Relaxed crystal structures

YZnF5 (C2/c), relaxed in r2SCAN:
{"group": "C2/c", "cell": {"a": 8.954, "b": 6.641, "c": 7.505, "beta": 114.48}, "sites": [["Zn", "4a", 0, 0, 0], ["Y", "4e", 0, 0.5549, 0.25], ["F", "4e", 0, 0.8927, 0.25], ["F", "8f", -0.0108, 0.3134, 0.0352], ["F", "8f", 0.2391, 0.0276, 0.1247]]}

CsY3F10 (Fm-3m), relaxed in r2SCAN:
{"group": "Fm-3m", "cell": {"a": 11.682}, "sites": [["Cs", "8c", 0.25, 0.25, 0.25], ["Y", "24e", 0.2401, 0, 0], ["F", "32f", 0.1086, 0.1086, 0.1086], ["F", "48i", 0.5, 0.1645, 0.1645]]}

Y2ZnF8 (P21/c), relaxed in r2SCAN:
{"group": "P2_1/c", "cell": {"a": 9.669, "b": 4.705, "c": 6.06, "beta": 100.17}, "sites": [["Zn", "2b", 0.5, 0, 0], ["Y", "4e", 0.181, 0.0324, 0.1857], ["F", "4e", 0.1793, 0.8822, 0.5247], ["F", "4e", 0.0465, 0.3537, 0.3483], ["F", "4e", 0.3129, 0.334, 0.4262], ["F", "4e", 0.415, 0.8419, 0.2652]]}

Y2CdF8 (P21/c), relaxed in r2SCAN:
{"group": "P2_1/c", "cell": {"a": 10.111, "b": 4.779, "c": 6.134, "beta": 101.33}, "sites": [["Cd", "2b", 0.5, 0, 0], ["Y", "4e", 0.173, 0.0326, 0.1903], ["F", "4e", 0.1767, 0.87, 0.5241], ["F", "4e", 0.042, 0.3452, 0.352], ["F", "4e", 0.295, 0.3329, 0.4327], ["F", "4e", 0.4021, 0.8655, 0.2837]]}

Y2ZnF8 (I-4), relaxed in r2SCAN:
{"group": "I-4", "cell": {"a": 5.352, "c": 10.744}, "sites": [["Zn", "2a", 0, 0, 0], ["Y", "2b", 0, 0, 0.5], ["Y", "2d", 0, 0.5, 0.75], ["F", "8g", 0.2668, 0.1719, 0.0832], ["F", "8g", 0.8067, 0.8046, 0.3447]]}

Y2ZnF8 (C2), relaxed in r2SCAN:
{"group": "I2", "cell": {"a": 5.396, "b": 10.673, "c": 5.181, "beta": 98.89}, "sites": [["Zn", "2a", 0, 0.985, 0], ["Y", "2a", 0, 0.5457, 0], ["Y", "2b", 0.5, 0.7815, 0], ["F", "4c", 0.1358, 0.1187, 0.2583], ["F", "4c", 0.7207, 0.954, 0.2061], ["F", "4c", 0.7751, 0.3867, 0.7646], ["F", "4c", 0.1508, 0.7033, 0.8016]]}

Y7CdF23 (Pm), relaxed in r2SCAN:
{"group": "Pm", "cell": {"a": 6.372, "b": 6.785, "c": 8.963, "beta": 89.29}, "sites": [["Cd", "1a", 0.1363, 0, 0.0076], ["Y", "1a", 0.1442, 0, 0.549], ["Y", "1a", 0.5988, 0, 0.2033], ["Y", "1a", 0.6446, 0, 0.7242], ["Y", "1b", 0.8652, 0.5, 0.4673], ["Y", "1b", 0.8699, 0.5, 0.9841], ["Y", "1b", 0.3626, 0.5, 0.2784], ["Y", "1b", 0.3742, 0.5, 0.7835], ["F", "1a", 0.463, 0, 0.4435], ["F", "1a", 0.4972, 0, 0.9555], ["F", "1a", 0.9857, 0, 0.7794], ["F", "1b", 0.5206, 0.5, 0.047], ["F", "1b", 0.5268, 0.5, 0.55], ["F", "1b", 0.016, 0.5, 0.2149], ["F", "1b", 0.0468, 0.5, 0.6813], ["F", "2c", 0.1613, 0.2996, 0.4326], ["F", "2c", 0.157, 0.318, 0.9284], ["F", "2c", 0.6535, 0.3086, 0.3119], ["F", "2c", 0.6807, 0.3126, 0.8168], ["F", "2c", 0.3178, 0.1915, 0.1815], ["F", "2c", 0.3521, 0.1867, 0.6904], ["F", "2c", 0.8429, 0.1855, 0.0806], ["F", "2c", 0.834, 0.1827, 0.5532]]}

YZnF5 (C2/c), relaxed in PBE0:
{"group": "C2/c", "cell": {"a": 8.971, "b": 6.676, "c": 7.529, "beta": 114.5}, "sites": [["Zn", "4a", 0, 0, 0], ["Y", "4e", 0, 0.5537, 0.25], ["F", "4e", 0, 0.8899, 0.25], ["F", "8f", -0.0097, 0.3145, 0.0356], ["F", "8f", 0.2399, 0.026, 0.1246]]}
